Relaxed structures from a DFT study of a 4-layer stack of H-MoTe2 in AbA CaC AcA CbC stacking; sites lettered from the bottom, anions in capitals

They can include metastable forms, forms that only their symmetry keeps from distorting, and reference structures, such as a clean host or a free molecule. Many lattices were held, and may come from another functional.

A free-standing sheet (4 Mo and 8 Te atoms), relaxed in r2SCAN+rVV10:
12
Lattice="3.0624 -1.7681 0 3.0624 1.7681 0 0 0 38" pbc="T T F"
Te 0 0 6.473
Mo 2.042 0 8.272
Te 0 0 10.07
Te 4.083 0 13.639
Mo 0 0 15.439
Te 4.083 0 17.238
Te 0 0 20.762
Mo 4.083 0 22.561
Te 0 0 24.361
Te 4.083 0 27.93
Mo 2.042 0 29.728
Te 4.083 0 31.527

A free-standing sheet (4 Mo and 8 Te atoms), relaxed in rev-vdW-DF2:
12
Lattice="3.0509 -1.7614 0 3.0509 1.7614 0 0 0 39" pbc="T T F"
Te 0 0 7.082
Mo 2.034 0 8.898
Te 0 0 10.715
Te 4.068 0 14.159
Mo 0 0 15.978
Te 4.068 0 17.796
Te 0 0 21.204
Mo 4.068 0 23.022
Te 0 0 24.841
Te 4.068 0 28.285
Mo 2.034 0 30.102
Te 4.068 0 31.918

A free-standing sheet (4 Mo and 8 Te atoms), relaxed in optB86b-vdW:
12
Lattice="3.047 -1.7592 0 3.047 1.7592 0 0 0 39" pbc="T T F"
Te 0 0 7.069
Mo 2.031 0 8.886
Te 0 0 10.704
Te 4.063 0 14.155
Mo 0 0 15.974
Te 4.063 0 17.794
Te 0 0 21.206
Mo 4.063 0 23.026
Te 0 0 24.845
Te 4.063 0 28.296
Mo 2.031 0 30.114
Te 4.063 0 31.931

A free-standing sheet (4 Mo and 8 Te atoms), relaxed in LDA:
12
Lattice="3.0005 -1.7324 0 3.0005 1.7324 0 0 0 39" pbc="T T F"
Te 0 0 7.305
Mo 2 0 9.106
Te 0 0 10.908
Te 4.001 0 14.246
Mo 0 0 16.05
Te 4.001 0 17.854
Te 0 0 21.146
Mo 4.001 0 22.95
Te 0 0 24.754
Te 4.001 0 28.092
Mo 2 0 29.894
Te 4.001 0 31.695
